Relaxed structures: Fm-3m Au(100) on I-42m Cu2ZnSiTe4(001)

4 cells of Au(100) on 1 of Cu2ZnSiTe4(001), with [01-1] along [100]; the film is strained by +2.4% and +2.4% in the plane and −4.4% along its normal. The learned potential PET-MAD placed the film on the substrate, for up to three pairs of terminations. DFT then relaxed up to 6 Å on each side of the interface, with the rest of the substrate held and the rest of the film rigid, and the same atoms of each slab alone.

The interface (24 Au, 8 Cu, 4 Si, 16 Te and 4 Zn atoms), relaxed in r2SCAN+rVV10:
56
Lattice="5.952 0 0 0 5.952 0 0 0 48" pbc="T T F"
Cu 2.96 0.035 7.161
Te 4.754 1.608 7.298
Te 1.218 4.357 7.298
Zn 2.974 2.969 8.799
Si 5.948 5.951 8.872
Te 1.46 1.437 10.399
Te 4.487 4.514 10.396
Cu 2.976 0 11.827
Cu 0 2.976 11.827
Te 4.416 1.536 13.252
Te 1.536 4.416 13.252
Zn 0 0 14.788
Si 2.976 2.976 14.788
Te 1.536 1.536 16.324
Te 4.416 4.416 16.324
Cu 2.976 0 17.749
Cu 0 2.976 17.749
Te 4.512 1.44 19.175
Te 1.44 4.512 19.175
Si 0 0 20.711
Zn 2.976 2.976 20.711
Te 1.44 1.44 22.247
Te 4.512 4.512 22.247
Cu 2.976 0 23.672
Cu 0 2.976 23.672
Te 4.424 1.533 25.093
Te 1.532 4.414 25.093
Si 2.977 2.973 26.636
Zn 0 5.947 26.632
Te 1.639 1.42 28.164
Te 4.315 4.522 28.166
Cu 5.95 2.964 29.397
Au 4.452 1.44 30.983
Au 1.488 1.477 30.986
Au 4.46 4.444 30.988
Au 1.498 4.482 30.984
Au 2.975 5.937 32.944
Au 2.974 2.959 32.953
Au 5.95 2.96 32.966
Au 5.951 5.936 32.953
Au 1.488 1.469 34.913
Au 4.46 1.47 34.948
Au 1.488 4.449 34.948
Au 4.46 4.45 34.913
Au 2.974 2.959 36.903
Au 5.95 2.959 36.903
Au 2.974 5.935 36.903
Au 5.95 5.935 36.903
Au 1.486 1.468 38.888
Au 4.463 1.468 38.888
Au 1.486 4.444 38.888
Au 4.463 4.444 38.888
Au 0.002 2.957 40.835
Au 2.978 2.957 40.835
Au 0.002 5.933 40.835
Au 2.978 5.933 40.835

The slab of I-42m Cu2ZnSiTe4(001) alone (8 Cu, 4 Si, 16 Te and 4 Zn atoms), relaxed in r2SCAN+rVV10:
32
Lattice="5.952 0 0 0 5.952 0 0 0 34.56" pbc="T T F"
Cu 2.96 0.035 6.694
Te 4.754 1.608 6.83
Te 1.218 4.357 6.831
Zn 2.974 2.969 8.332
Si 5.948 5.951 8.404
Te 1.46 1.437 9.932
Te 4.487 4.514 9.929
Cu 2.976 0 11.359
Cu 0 2.976 11.359
Te 4.416 1.536 12.785
Te 1.536 4.416 12.785
Zn 0 0 14.321
Si 2.976 2.976 14.321
Te 1.536 1.536 15.857
Te 4.416 4.416 15.857
Cu 2.976 0 17.282
Cu 0 2.976 17.282
Te 4.512 1.44 18.707
Te 1.44 4.512 18.707
Si 0 0 20.243
Zn 2.976 2.976 20.243
Te 1.44 1.44 21.779
Te 4.512 4.512 21.779
Cu 2.976 0 23.205
Cu 0 2.976 23.205
Te 4.439 1.536 24.622
Te 1.514 4.414 24.623
Si 2.977 2.975 26.149
Zn 0.001 5.951 26.224
Te 1.764 1.376 27.742
Te 4.189 4.574 27.741
Cu -0.001 2.974 27.91

The strained slab of Fm-3m Au(100) alone (24 Au atoms), relaxed in r2SCAN+rVV10:
24
Lattice="5.952 0 0 0 5.952 0 0 0 23.04" pbc="T T F"
Au 1.496 1.468 6.599
Au 4.468 1.467 6.599
Au 1.496 4.443 6.599
Au 4.464 4.443 6.598
Au 0.001 2.953 8.545
Au 2.978 2.953 8.549
Au 0 5.929 8.543
Au 2.977 5.93 8.548
Au 1.488 1.469 10.532
Au 4.465 1.468 10.532
Au 1.485 4.445 10.531
Au 4.461 4.444 10.532
Au 2.973 2.957 12.51
Au 5.949 2.957 12.51
Au 2.973 5.933 12.51
Au 5.949 5.933 12.51
Au 1.485 1.466 14.495
Au 4.461 1.466 14.495
Au 1.485 4.442 14.495
Au 4.461 4.442 14.495
Au 0.001 2.955 16.442
Au 2.977 2.955 16.442
Au 0.001 5.931 16.442
Au 2.977 5.931 16.442
